Relaxed structures from a DFT study of interstitial H at the (131) twin boundary in C54 TiSi2

They can include metastable forms and reference structures, such as a clean host or a free molecule. Learned potentials proposed many of the starting structures, and made any amorphous part.

A periodic cell (HSi96Ti48), relaxed in r2SCAN with the first 24 atoms held:
145
Lattice="6.2638 7.4844 0 -3.5063 7.4844 0 0 0 27.4326" pbc="T T T"
Ti 1.402 2.964 0.413
Si 0.336 5.353 0.404
Si -0.906 8.06 0.448
Si 3.979 8.061 0.448
Ti 2.78 10.448 0.413
Si 1.715 12.837 0.404
Si 0.205 0.773 0.925
Si 1.583 8.257 0.925
Ti -2.142 5.871 0.962
Ti 2.743 5.87 0.962
Si -1.057 3.393 1.124
Si 0.322 10.877 1.124
Si 1.327 4.375 25.55
Ti 0.109 6.912 25.626
Ti 4.994 6.912 25.626
Si 2.706 11.86 25.55
Si -0.995 9.371 25.68
Si 3.89 9.371 25.68
Si -2.344 6.435 25.895
Si 2.541 6.435 25.895
Si 0.037 1.687 26.008
Si 1.417 9.171 26.008
Ti -1.098 4.062 26.09
Ti 0.281 11.545 26.09
Ti 0.246 6.972 2.622
Ti 5.131 6.972 2.622
Si 1.447 4.5 2.73
Si -0.928 9.43 2.664
Si 3.958 9.43 2.665
Si 2.826 11.985 2.73
Ti 0.145 2.374 3.231
Si -1.003 4.829 3.227
Si 3.883 4.83 3.226
Ti 1.523 9.858 3.229
Si -2.202 7.366 3.292
Si 2.683 7.367 3.291
Ti 2.595 3.517 4.983
Si 1.418 5.99 4.961
Si 0.264 8.518 5.004
Si 5.15 8.519 5.007
Ti 3.974 11.001 4.987
Si 2.798 13.477 4.962
Ti -1.026 6.382 5.532
Ti 3.859 6.382 5.529
Si -2.182 8.855 5.501
Si 2.702 8.853 5.498
Si 0.154 3.9 5.564
Si 1.532 11.386 5.56
Si -1.121 2.499 7.207
Si 0.255 9.986 7.203
Si -2.287 5.041 7.291
Si 2.596 5.04 7.289
Ti -3.451 7.514 7.261
Ti 1.433 7.514 7.26
Ti 1.317 2.898 7.826
Si 0.15 5.382 7.793
Ti 2.697 10.382 7.814
Si 1.527 12.869 7.786
Si -1.011 7.907 7.853
Si 3.874 7.904 7.856
Ti -1.118 4.032 9.522
Si -2.281 6.525 9.523
Si 2.604 6.511 9.523
Si 1.401 9.021 9.532
Ti 0.257 11.513 9.511
Si 0.025 1.548 9.555
Si 3.839 9.39 10.046
Si 1.327 4.415 10.115
Ti 0.152 6.88 10.139
Ti 5.037 6.894 10.146
Si -1.049 9.379 10.05
Si 2.711 11.928 10.084
Si 1.455 10.586 11.686
Si 0.055 3.107 11.835
Ti -2.245 8.059 11.91
Ti 2.635 8.081 11.905
Si -1.136 5.593 11.955
Si 3.747 5.622 11.962
Si 0.206 8.501 12.171
Si 5.094 8.542 12.175
Si 1.335 5.808 12.288
Si 2.714 13.283 12.284
Ti 2.504 3.43 12.383
Ti 3.845 10.908 12.372
H 0.467 10.465 13.458
Si 1.06 2.129 14.13
Ti -0.028 4.518 14.123
Ti 1.344 11.985 14.117
Si -1.221 6.901 14.166
Si 3.656 6.917 14.171
Si 2.453 9.57 14.152
Si 2.552 14.199 14.632
Si 1.173 6.691 14.671
Ti 0.02 9.081 14.697
Ti 4.92 9.094 14.686
Si 3.808 11.563 14.842
Si 2.399 4.123 14.88
Ti -2.375 7.993 16.343
Si -1.2 5.533 16.383
Si 3.684 5.542 16.405
Ti 2.511 7.991 16.357
Si -0.07 2.985 16.456
Si 1.311 10.465 16.459
Ti 1.231 5.111 16.973
Si 0.07 7.596 17.031
Si 4.961 7.604 17.016
Si -1.132 10.135 16.962
Si 3.76 10.137 16.953
Ti 2.615 12.594 16.951
Si -0.038 1.493 18.69
Ti -1.216 3.967 18.709
Si -2.393 6.448 18.732
Si 2.494 6.451 18.741
Si 1.339 8.978 18.691
Ti 0.162 11.452 18.709
Si 0.055 6.113 19.233
Si 4.942 6.114 19.227
Si 1.226 3.581 19.297
Ti -1.102 8.585 19.262
Ti 3.786 8.588 19.258
Si 2.605 11.068 19.291
Si 2.503 4.988 20.935
Si 3.883 12.473 20.932
Ti 1.325 7.458 20.988
Ti 6.21 7.458 20.985
Si 0.163 9.932 21.017
Si 5.047 9.932 21.017
Si 1.231 2.102 21.522
Si 2.61 9.588 21.519
Ti 0.064 4.589 21.553
Si -1.115 7.067 21.588
Si 3.771 7.067 21.586
Ti 1.443 12.073 21.55
Ti 2.503 3.458 23.247
Si 5.042 8.461 23.25
Ti 3.882 10.942 23.246
Si 1.352 5.945 23.279
Si 0.157 8.461 23.25
Si 2.73 13.43 23.278
Si 0.057 3.071 23.839
Si -1.081 5.587 23.775
Si 3.804 5.587 23.775
Si 1.436 10.556 23.838
Ti -2.28 8.084 23.869
Ti 2.605 8.085 23.868

A periodic cell (HSi96Ti48), relaxed in r2SCAN with the first 24 atoms held:
145
Lattice="6.2638 7.4844 0 -3.5063 7.4844 0 0 0 27.4326" pbc="T T T"
Ti 1.402 2.964 0.413
Si 0.336 5.353 0.404
Si -0.906 8.06 0.448
Si 3.979 8.061 0.448
Ti 2.78 10.448 0.413
Si 1.715 12.837 0.404
Si 0.205 0.773 0.925
Si 1.583 8.257 0.925
Ti -2.142 5.871 0.962
Ti 2.743 5.87 0.962
Si -1.057 3.393 1.124
Si 0.322 10.877 1.124
Si 1.327 4.375 25.55
Ti 0.109 6.912 25.626
Ti 4.994 6.912 25.626
Si 2.706 11.86 25.55
Si -0.995 9.371 25.68
Si 3.89 9.371 25.68
Si -2.344 6.435 25.895
Si 2.541 6.435 25.895
Si 0.037 1.687 26.008
Si 1.417 9.171 26.008
Ti -1.098 4.062 26.09
Ti 0.281 11.545 26.09
Ti 0.247 6.973 2.622
Ti 5.132 6.973 2.622
Si 1.448 4.501 2.729
Si -0.927 9.431 2.664
Si 3.958 9.431 2.665
Si 2.827 11.985 2.729
Ti 0.145 2.375 3.23
Si -1.002 4.831 3.226
Si 3.883 4.831 3.226
Ti 1.524 9.86 3.23
Si -2.201 7.368 3.291
Si 2.684 7.368 3.291
Ti 2.597 3.518 4.985
Si 1.42 5.994 4.961
Si 0.265 8.521 5.006
Si 5.15 8.522 5.006
Ti 3.975 11.002 4.984
Si 2.799 13.478 4.961
Ti -1.025 6.385 5.531
Ti 3.86 6.385 5.53
Si -2.181 8.856 5.5
Si 2.703 8.856 5.498
Si 0.155 3.904 5.561
Si 1.534 11.387 5.562
Si -1.121 2.503 7.204
Si 0.258 9.986 7.207
Si -2.287 5.042 7.289
Si 2.598 5.043 7.289
Ti -3.45 7.516 7.259
Ti 1.434 7.516 7.258
Ti 1.32 2.902 7.821
Si 0.149 5.386 7.79
Ti 2.697 10.386 7.822
Si 1.529 12.87 7.788
Si -1.01 7.907 7.855
Si 3.876 7.912 7.853
Si 0.034 1.554 9.548
Ti -1.123 4.034 9.517
Si -2.278 6.513 9.519
Si 2.604 6.518 9.509
Si 1.408 9.033 9.549
Ti 0.256 11.52 9.518
Si -1.038 9.388 10.047
Si 3.843 9.389 10.047
Si 1.32 4.422 10.105
Ti 0.154 6.894 10.148
Ti 5.048 6.902 10.132
Si 2.702 11.906 10.11
Si 0.053 3.122 11.815
Si 1.435 10.59 11.812
Si 3.75 5.626 11.883
Ti -2.234 8.059 11.889
Ti 2.651 8.069 11.9
Si -1.142 5.603 11.957
Si 0.215 8.542 12.192
Si 5.106 8.551 12.174
Si 1.318 5.82 12.271
Si 2.709 13.288 12.287
Ti 2.481 3.443 12.372
Ti 3.855 10.915 12.37
H 3.079 4.702 13.582
Si 1.028 2.1 14.085
Ti -0.029 4.511 14.123
Si 2.41 9.606 14.117
Ti 1.33 12.007 14.122
Si -1.23 6.901 14.162
Si 3.66 6.947 14.171
Si 2.545 14.192 14.647
Si 1.17 6.692 14.662
Ti 0.01 9.075 14.703
Ti 4.893 9.102 14.687
Si 3.809 11.559 14.843
Si 2.393 3.962 14.957
Ti -2.38 7.987 16.345
Si -1.205 5.529 16.382
Si 3.679 5.54 16.371
Ti 2.503 7.994 16.352
Si -0.074 2.973 16.455
Si 1.306 10.46 16.46
Si 3.754 10.138 16.949
Ti 1.232 5.102 16.96
Si 0.068 7.586 17.025
Si 4.953 7.599 17.019
Si -1.128 10.091 17.019
Ti 2.609 12.593 16.953
Si -0.039 1.49 18.69
Ti -1.218 3.962 18.708
Si -2.394 6.443 18.732
Si 2.492 6.447 18.735
Si 1.337 8.973 18.69
Ti 0.161 11.453 18.709
Si 0.054 6.107 19.232
Si 4.94 6.115 19.225
Si 1.223 3.581 19.302
Ti -1.103 8.577 19.27
Ti 3.782 8.586 19.258
Si 2.602 11.066 19.291
Si 2.503 4.988 20.935
Si 3.882 12.47 20.932
Ti 1.324 7.456 20.986
Ti 6.209 7.455 20.985
Si 0.162 9.931 21.018
Si 5.046 9.93 21.018
Si 1.23 2.1 21.524
Si 2.609 9.586 21.52
Ti 0.063 4.586 21.555
Si -1.116 7.062 21.591
Si 3.769 7.066 21.586
Ti 1.442 12.073 21.551
Ti 2.502 3.457 23.246
Si 5.042 8.46 23.25
Ti 3.881 10.94 23.245
Si 1.351 5.944 23.279
Si 0.156 8.46 23.25
Si 2.73 13.428 23.278
Si 0.056 3.07 23.84
Si -1.081 5.585 23.776
Si 3.804 5.587 23.775
Si 1.436 10.555 23.838
Ti -2.28 8.083 23.87
Ti 2.605 8.084 23.868

A periodic cell (HSi96Ti48), relaxed in r2SCAN with the first 24 atoms held:
145
Lattice="6.2638 7.4844 0 -3.5063 7.4844 0 0 0 27.4326" pbc="T T T"
Ti 1.402 2.964 0.413
Si 0.336 5.353 0.404
Si -0.906 8.06 0.448
Si 3.979 8.061 0.448
Ti 2.78 10.448 0.413
Si 1.715 12.837 0.404
Si 0.205 0.773 0.925
Si 1.583 8.257 0.925
Ti -2.142 5.871 0.962
Ti 2.743 5.87 0.962
Si -1.057 3.393 1.124
Si 0.322 10.877 1.124
Si 1.327 4.375 25.55
Ti 0.109 6.912 25.626
Ti 4.994 6.912 25.626
Si 2.706 11.86 25.55
Si -0.995 9.371 25.68
Si 3.89 9.371 25.68
Si -2.344 6.435 25.895
Si 2.541 6.435 25.895
Si 0.037 1.687 26.008
Si 1.417 9.171 26.008
Ti -1.098 4.062 26.09
Ti 0.281 11.545 26.09
Ti 0.244 6.972 2.622
Ti 5.129 6.972 2.621
Si 1.445 4.5 2.729
Si -0.929 9.43 2.664
Si 3.956 9.43 2.664
Si 2.824 11.985 2.729
Ti 0.142 2.374 3.23
Si -1.004 4.83 3.227
Si 3.881 4.83 3.227
Ti 1.521 9.859 3.23
Si -2.204 7.367 3.291
Si 2.681 7.367 3.292
Ti 2.591 3.517 4.984
Si 1.415 5.991 4.962
Si 0.26 8.519 5.003
Si 5.145 8.519 5.005
Ti 3.97 11.001 4.984
Si 2.793 13.476 4.96
Ti -1.03 6.382 5.531
Ti 3.855 6.382 5.531
Si -2.188 8.854 5.498
Si 2.698 8.853 5.499
Si 0.149 3.901 5.562
Si 1.528 11.386 5.562
Si -1.131 2.498 7.204
Si 0.25 9.984 7.2
Si -2.294 5.039 7.29
Si 2.59 5.04 7.291
Ti -3.459 7.512 7.258
Ti 1.427 7.513 7.26
Ti 1.308 2.899 7.82
Si 0.144 5.381 7.792
Si -1.018 7.903 7.848
Ti 2.69 10.383 7.82
Si 1.522 12.869 7.792
Si 3.867 7.905 7.857
Si 0.002 1.548 9.543
Ti -1.129 4.032 9.52
Si -2.287 6.514 9.521
Si 2.6 6.509 9.523
Si 1.398 9.028 9.533
Ti 0.251 11.516 9.519
Si -1.089 9.396 10.006
Si 1.317 4.424 10.121
Ti 0.15 6.885 10.144
Ti 5.034 6.89 10.149
Si 3.826 9.393 10.054
Si 2.699 11.909 10.1
Si 0.049 3.108 11.825
Si 1.435 10.651 11.796
Ti -2.243 8.058 11.899
Ti 2.633 8.076 11.893
Si -1.131 5.597 11.962
Si 3.75 5.615 11.968
Si 0.172 8.623 12.033
Si 5.094 8.539 12.182
Si 1.343 5.803 12.308
Si 2.717 13.285 12.285
Ti 2.478 3.429 12.371
Ti 3.851 10.907 12.38
H 1.364 8.54 13.38
Si 1.054 2.119 14.117
Ti -0.014 4.506 14.129
Ti 1.362 12.003 14.128
Si -1.216 6.9 14.164
Si 3.65 6.914 14.167
Si 2.483 9.668 14.223
Si 2.554 14.196 14.641
Ti 0.041 9.078 14.669
Ti 4.912 9.094 14.691
Si 2.448 4.065 14.849
Si 1.168 6.632 14.752
Si 3.84 11.627 14.84
Ti -2.369 7.989 16.346
Si -1.187 5.541 16.409
Si 3.691 5.535 16.384
Ti 2.518 7.992 16.364
Si -0.064 2.976 16.454
Si 1.305 10.462 16.469
Ti 1.243 5.094 16.967
Si 0.077 7.606 17.026
Si 4.965 7.596 17.018
Si -1.125 10.13 16.958
Si 3.765 10.142 16.95
Ti 2.62 12.592 16.956
Si -0.034 1.49 18.689
Ti -1.212 3.964 18.712
Si -2.39 6.446 18.738
Si 2.497 6.448 18.737
Si 1.345 8.977 18.694
Ti 0.166 11.448 18.709
Si 0.06 6.11 19.233
Si 4.944 6.112 19.228
Si 1.23 3.578 19.296
Ti -1.097 8.583 19.263
Ti 3.789 8.586 19.258
Si 2.609 11.066 19.295
Si 2.506 4.985 20.936
Si 3.885 12.471 20.934
Ti 1.328 7.456 20.987
Ti 6.213 7.455 20.985
Si 0.164 9.931 21.02
Si 5.05 9.929 21.018
Si 1.234 2.1 21.522
Si 2.612 9.586 21.52
Ti 0.066 4.586 21.554
Si -1.112 7.064 21.589
Si 3.773 7.065 21.586
Ti 1.445 12.072 21.552
Ti 2.504 3.457 23.247
Si 5.043 8.46 23.25
Ti 3.883 10.941 23.246
Si 1.353 5.944 23.279
Si 0.158 8.46 23.251
Si 2.731 13.429 23.279
Si 0.058 3.07 23.839
Si -1.08 5.586 23.776
Si 3.805 5.586 23.775
Si 1.437 10.555 23.838
Ti -2.279 8.083 23.869
Ti 2.606 8.084 23.869

A periodic cell (HSi96Ti48), relaxed in r2SCAN with the first 24 atoms held:
145
Lattice="6.2638 7.4844 0 -3.5063 7.4844 0 0 0 27.4326" pbc="T T T"
Ti 1.402 2.964 0.413
Si 0.336 5.353 0.404
Si -0.906 8.06 0.448
Si 3.979 8.061 0.448
Ti 2.78 10.448 0.413
Si 1.715 12.837 0.404
Si 0.205 0.773 0.925
Si 1.583 8.257 0.925
Ti -2.142 5.871 0.962
Ti 2.743 5.87 0.962
Si -1.057 3.393 1.124
Si 0.322 10.877 1.124
Si 1.327 4.375 25.55
Ti 0.109 6.912 25.626
Ti 4.994 6.912 25.626
Si 2.706 11.86 25.55
Si -0.995 9.371 25.68
Si 3.89 9.371 25.68
Si -2.344 6.435 25.895
Si 2.541 6.435 25.895
Si 0.037 1.687 26.008
Si 1.417 9.171 26.008
Ti -1.098 4.062 26.09
Ti 0.281 11.545 26.09
Ti 0.246 6.97 2.622
Ti 5.131 6.97 2.621
Si 1.448 4.498 2.73
Si -0.927 9.428 2.664
Si 3.957 9.428 2.663
Si 2.826 11.982 2.728
Ti 0.145 2.372 3.23
Si -1.002 4.828 3.227
Si 3.883 4.828 3.227
Ti 1.523 9.857 3.232
Si -2.202 7.364 3.291
Si 2.684 7.364 3.292
Ti 2.596 3.512 4.985
Si 1.42 5.987 4.961
Si 0.265 8.515 5.007
Si 5.149 8.511 5.002
Ti 3.973 10.994 4.981
Si 2.797 13.47 4.959
Ti -1.025 6.378 5.532
Ti 3.859 6.378 5.534
Si 2.703 8.849 5.502
Si -2.183 8.85 5.501
Si 0.153 3.896 5.562
Si 1.533 11.38 5.562
Si -1.124 2.487 7.197
Si 0.256 9.979 7.207
Si -2.295 5.032 7.284
Si 2.6 5.035 7.294
Ti -3.452 7.505 7.257
Ti 1.436 7.508 7.261
Ti 1.315 2.895 7.829
Si 0.147 5.379 7.766
Si -1.01 7.902 7.849
Ti 2.695 10.373 7.824
Si 1.528 12.86 7.791
Si 3.873 7.899 7.866
Ti -1.118 4.009 9.499
Si -2.307 6.514 9.494
Si 2.585 6.486 9.527
Ti 0.273 11.502 9.518
Si 0.028 1.53 9.551
Si 1.418 9.021 9.558
Si -1.034 9.369 10.048
Si 1.365 4.353 10.114
Ti 5.027 6.88 10.146
Si 3.844 9.377 10.058
Si 2.715 11.9 10.123
Ti 0.13 6.875 10.175
H -0.261 5.157 10.644
Si 1.433 10.595 11.832
Si 0.053 3.053 11.854
Ti -2.239 8.059 11.9
Ti 2.646 8.065 11.907
Si 3.755 5.599 11.965
Si -1.169 5.687 12.126
Si 0.216 8.549 12.196
Si 5.09 8.504 12.194
Si 1.377 5.822 12.334
Si 2.699 13.285 12.277
Ti 2.474 3.432 12.376
Ti 3.86 10.916 12.382
Si 1.052 2.13 14.132
Ti -0.018 4.531 14.131
Si 2.427 9.62 14.123
Ti 1.361 12.014 14.132
Si -1.22 6.95 14.226
Si 3.667 6.917 14.172
Si 1.177 6.72 14.67
Ti 0.026 9.115 14.695
Ti 4.906 9.108 14.684
Si 2.549 14.197 14.666
Si 2.442 4.095 14.848
Si 3.816 11.578 14.85
Ti 2.518 8.006 16.349
Si -1.193 5.541 16.401
Si 3.691 5.545 16.392
Ti -2.37 8.002 16.357
Si -0.063 2.99 16.457
Si 1.319 10.478 16.459
Ti 1.243 5.117 16.96
Si 0.081 7.611 17.029
Si 4.963 7.609 17.019
Si -1.119 10.148 16.953
Si 3.767 10.147 16.953
Ti 2.62 12.601 16.96
Si -0.034 1.501 18.691
Ti -1.212 3.975 18.712
Si -2.388 6.457 18.739
Si 2.497 6.458 18.736
Si 1.345 8.987 18.693
Ti 0.167 11.46 18.712
Si 0.06 6.121 19.231
Si 4.945 6.123 19.228
Si 1.231 3.591 19.293
Ti -1.096 8.595 19.26
Ti 3.789 8.595 19.26
Si 2.609 11.077 19.292
Si 2.507 4.993 20.935
Si 3.886 12.477 20.936
Ti 1.329 7.464 20.988
Ti 6.213 7.464 20.987
Si 0.166 9.938 21.019
Si 5.051 9.938 21.019
Si 1.234 2.108 21.52
Si 2.613 9.592 21.52
Ti 0.067 4.594 21.552
Si -1.112 7.071 21.587
Si 3.773 7.071 21.587
Ti 1.446 12.079 21.552
Ti 2.504 3.461 23.247
Ti 3.883 10.945 23.247
Si 1.353 5.949 23.28
Si 0.158 8.464 23.25
Si 5.043 8.464 23.25
Si 2.732 13.433 23.28
Si 0.059 3.073 23.838
Si -1.08 5.589 23.775
Si 3.806 5.589 23.775
Si 1.437 10.558 23.838
Ti -2.279 8.087 23.869
Ti 2.607 8.087 23.868

A periodic cell (HSi96Ti48), relaxed in r2SCAN with the first 24 atoms held:
145
Lattice="6.2638 7.4844 0 -3.5063 7.4844 0 0 0 27.4326" pbc="T T T"
Ti 1.402 2.964 0.413
Si 0.336 5.353 0.404
Si -0.906 8.06 0.448
Si 3.979 8.061 0.448
Ti 2.78 10.448 0.413
Si 1.715 12.837 0.404
Si 0.205 0.773 0.925
Si 1.583 8.257 0.925
Ti -2.142 5.871 0.962
Ti 2.743 5.87 0.962
Si -1.057 3.393 1.124
Si 0.322 10.877 1.124
Si 1.327 4.375 25.55
Ti 0.109 6.912 25.626
Ti 4.994 6.912 25.626
Si 2.706 11.86 25.55
Si -0.995 9.371 25.68
Si 3.89 9.371 25.68
Si -2.344 6.435 25.895
Si 2.541 6.435 25.895
Si 0.037 1.687 26.008
Si 1.417 9.171 26.008
Ti -1.098 4.062 26.09
Ti 0.281 11.545 26.09
Ti 0.251 6.972 2.622
Ti 5.136 6.972 2.621
Si 1.453 4.5 2.73
Si -0.923 9.43 2.664
Si 3.962 9.43 2.663
Si 2.83 11.984 2.728
Ti 0.149 2.375 3.228
Si -0.996 4.83 3.223
Si 3.889 4.831 3.226
Ti 1.528 9.859 3.228
Si -2.197 7.366 3.287
Si 2.689 7.367 3.289
Ti 2.607 3.517 4.985
Si 1.43 5.993 4.96
Si 0.273 8.519 5.002
Si 5.158 8.518 5.001
Ti 3.985 11.002 4.982
Si 2.805 13.476 4.956
Ti -1.016 6.381 5.524
Ti 3.869 6.384 5.531
Si -2.174 8.857 5.495
Si 2.712 8.857 5.494
Si 0.166 3.902 5.559
Si 1.543 11.388 5.561
Si -1.109 2.5 7.196
Ti -3.442 7.507 7.246
Si 0.275 9.984 7.202
Si -2.273 5.038 7.285
Si 2.611 5.045 7.292
Ti 1.45 7.516 7.253
Ti 1.333 2.902 7.829
Si 0.165 5.388 7.785
Si -1.002 7.881 7.817
Si 3.889 7.907 7.847
Ti 2.714 10.386 7.817
Si 1.542 12.867 7.793
Si 0.015 1.531 9.488
Ti -1.103 4.035 9.512
Si -2.271 6.504 9.508
Si 2.624 6.529 9.52
Ti 0.27 11.517 9.516
Si 1.469 9.033 9.557
Si -0.963 9.324 9.929
Si 1.34 4.468 10.096
Si 3.872 9.404 10.055
Si 2.715 11.91 10.117
Ti 0.168 6.912 10.156
Ti 5.056 6.901 10.16
H 1.473 2.311 11.318
Si 0.002 3.245 11.826
Si 1.426 10.602 11.805
Ti -2.178 8.059 11.863
Ti 2.705 8.068 11.88
Si -1.134 5.621 11.975
Si 3.76 5.601 11.963
Si 0.285 8.528 12.24
Si 5.16 8.59 12.203
Si 1.354 5.828 12.313
Si 2.72 13.299 12.305
Ti 2.469 3.43 12.384
Ti 3.84 10.917 12.382
Si 1.004 2.083 14.125
Ti -0.031 4.514 14.131
Si 2.382 9.587 14.102
Ti 1.343 11.998 14.13
Si -1.26 6.913 14.17
Si 3.629 6.906 14.163
Si 1.141 6.697 14.688
Ti -0.022 9.091 14.715
Ti 4.856 9.091 14.708
Si 2.52 14.185 14.68
Si 2.417 4.067 14.859
Si 3.795 11.556 14.854
Si -1.219 5.529 16.393
Si 3.664 5.533 16.386
Ti -2.395 7.989 16.36
Ti 2.488 7.993 16.354
Si -0.089 2.977 16.456
Si 1.29 10.464 16.459
Ti 1.216 5.104 16.963
Si 0.054 7.593 17.03
Si 4.937 7.596 17.027
Si -1.147 10.133 16.964
Si 3.738 10.135 16.958
Ti 2.593 12.591 16.958
Si -0.054 1.492 18.693
Ti -1.231 3.965 18.714
Si -2.408 6.445 18.737
Si 2.478 6.447 18.737
Si 1.325 8.977 18.693
Ti 0.147 11.45 18.714
Si 0.042 6.112 19.234
Si 4.926 6.113 19.232
Si 1.211 3.581 19.296
Ti -1.116 8.584 19.264
Ti 3.769 8.586 19.263
Si 2.59 11.067 19.294
Si 2.493 4.987 20.936
Si 3.872 12.471 20.936
Ti 1.316 7.456 20.988
Ti 6.201 7.456 20.988
Si 0.152 9.93 21.019
Si 5.038 9.93 21.019
Si 1.222 2.102 21.524
Si 2.601 9.587 21.523
Ti 0.054 4.587 21.555
Si -1.124 7.065 21.59
Si 3.761 7.065 21.589
Ti 1.432 12.072 21.554
Ti 2.498 3.457 23.247
Ti 3.877 10.941 23.247
Si 1.346 5.944 23.279
Si 0.151 8.46 23.251
Si 5.037 8.46 23.251
Si 2.725 13.429 23.279
Si 0.052 3.071 23.84
Si -1.085 5.587 23.777
Si 3.8 5.587 23.776
Si 1.431 10.555 23.84
Ti -2.285 8.084 23.87
Ti 2.6 8.084 23.87

A periodic cell (HSi96Ti48), relaxed in r2SCAN with the first 24 atoms held:
145
Lattice="6.2638 7.4844 0 -3.5063 7.4844 0 0 0 27.4326" pbc="T T T"
Ti 1.402 2.964 0.413
Si 0.336 5.353 0.404
Si -0.906 8.06 0.448
Si 3.979 8.061 0.448
Ti 2.78 10.448 0.413
Si 1.715 12.837 0.404
Si 0.205 0.773 0.925
Si 1.583 8.257 0.925
Ti -2.142 5.871 0.962
Ti 2.743 5.87 0.962
Si -1.057 3.393 1.124
Si 0.322 10.877 1.124
Si 1.327 4.375 25.55
Ti 0.109 6.912 25.626
Ti 4.994 6.912 25.626
Si 2.706 11.86 25.55
Si -0.995 9.371 25.68
Si 3.89 9.371 25.68
Si -2.344 6.435 25.895
Si 2.541 6.435 25.895
Si 0.037 1.687 26.008
Si 1.417 9.171 26.008
Ti -1.098 4.062 26.09
Ti 0.281 11.545 26.09
Ti 0.247 6.971 2.621
Ti 5.132 6.972 2.621
Si 1.448 4.499 2.729
Si -0.927 9.429 2.664
Si 3.958 9.429 2.664
Si 2.827 11.984 2.729
Ti 0.146 2.373 3.23
Si -1.001 4.829 3.227
Si 3.884 4.829 3.226
Ti 1.524 9.858 3.229
Si -2.201 7.366 3.291
Si 2.684 7.366 3.29
Ti 2.596 3.514 4.983
Si 1.419 5.99 4.96
Si 0.266 8.518 5.004
Si 5.151 8.518 5.006
Ti 3.976 10.999 4.984
Si 2.799 13.475 4.961
Ti -1.024 6.381 5.531
Ti 3.86 6.381 5.528
Si -2.181 8.853 5.5
Si 2.704 8.853 5.497
Si 0.155 3.9 5.562
Si 1.533 11.384 5.56
Si -1.12 2.499 7.205
Si 0.257 9.981 7.204
Si -2.287 5.038 7.29
Si 2.597 5.037 7.285
Ti -3.449 7.512 7.259
Ti 1.434 7.511 7.255
Ti 1.319 2.897 7.823
Si 0.151 5.382 7.791
Ti 2.698 10.38 7.818
Si 1.529 12.866 7.786
Si -1.009 7.903 7.858
Si 3.875 7.903 7.85
Si 0.033 1.545 9.549
Ti -1.12 4.031 9.518
Si -2.278 6.51 9.521
Si 2.604 6.51 9.511
Si 1.407 9.027 9.542
Ti 0.256 11.51 9.51
Si 3.843 9.387 10.039
Si 1.325 4.416 10.109
Ti 0.158 6.889 10.147
Ti 5.042 6.891 10.134
Si -1.041 9.383 10.054
Si 2.703 11.895 10.101
Si 0.056 3.12 11.822
Si 1.434 10.589 11.811
Si 3.759 5.554 11.876
Ti -2.232 8.059 11.906
Ti 2.658 8.058 11.886
Si -1.128 5.603 11.957
Si 0.224 8.538 12.19
Si 5.108 8.548 12.161
Si 1.347 5.801 12.286
Si 2.72 13.284 12.265
Ti 2.48 3.42 12.368
Ti 3.857 10.915 12.36
Si 3.624 6.845 14.041
Si 1.037 2.131 14.118
Ti -0.025 4.524 14.124
Si 2.398 9.62 14.093
Ti 1.348 12.014 14.115
Si -1.21 6.906 14.158
Si 2.578 14.197 14.588
Si 1.187 6.704 14.663
Ti 0.004 9.097 14.693
Ti 4.887 9.1 14.666
Si 2.427 4.088 14.836
Si 3.807 11.575 14.83
H 4.09 7.696 15.515
Ti -2.383 7.994 16.337
Si -0.081 2.98 16.449
Si -1.206 5.536 16.375
Si 3.669 5.488 16.416
Ti 2.512 8.001 16.374
Si 1.301 10.465 16.453
Ti 2.605 12.604 16.945
Ti 1.226 5.108 16.957
Si 0.06 7.596 17.023
Si -1.135 10.136 16.95
Si 3.748 10.165 16.951
Si 4.992 7.558 17.136
Si -0.032 1.53 18.701
Ti -1.219 3.975 18.708
Si 2.484 6.441 18.746
Si -2.395 6.452 18.735
Si 1.335 8.98 18.689
Ti 0.157 11.447 18.713
Si 0.05 6.12 19.229
Si 1.225 3.599 19.296
Si 4.933 6.094 19.258
Ti -1.103 8.59 19.259
Ti 3.784 8.586 19.253
Si 2.603 11.069 19.292
Si 2.502 4.99 20.943
Si 3.881 12.473 20.934
Ti 1.323 7.458 20.987
Ti 6.21 7.46 20.987
Si 0.16 9.932 21.019
Si 5.044 9.935 21.018
Si 1.229 2.105 21.522
Si 2.607 9.588 21.52
Ti 0.061 4.591 21.553
Si -1.117 7.068 21.587
Si 3.768 7.07 21.59
Ti 1.442 12.072 21.555
Ti 2.502 3.457 23.248
Ti 3.88 10.943 23.245
Si 1.35 5.946 23.281
Si 0.156 8.461 23.251
Si 5.041 8.463 23.25
Si 2.728 13.431 23.279
Si 0.056 3.073 23.839
Si -1.082 5.588 23.775
Si 3.803 5.587 23.777
Si 1.435 10.555 23.84
Ti -2.281 8.085 23.869
Ti 2.604 8.085 23.869
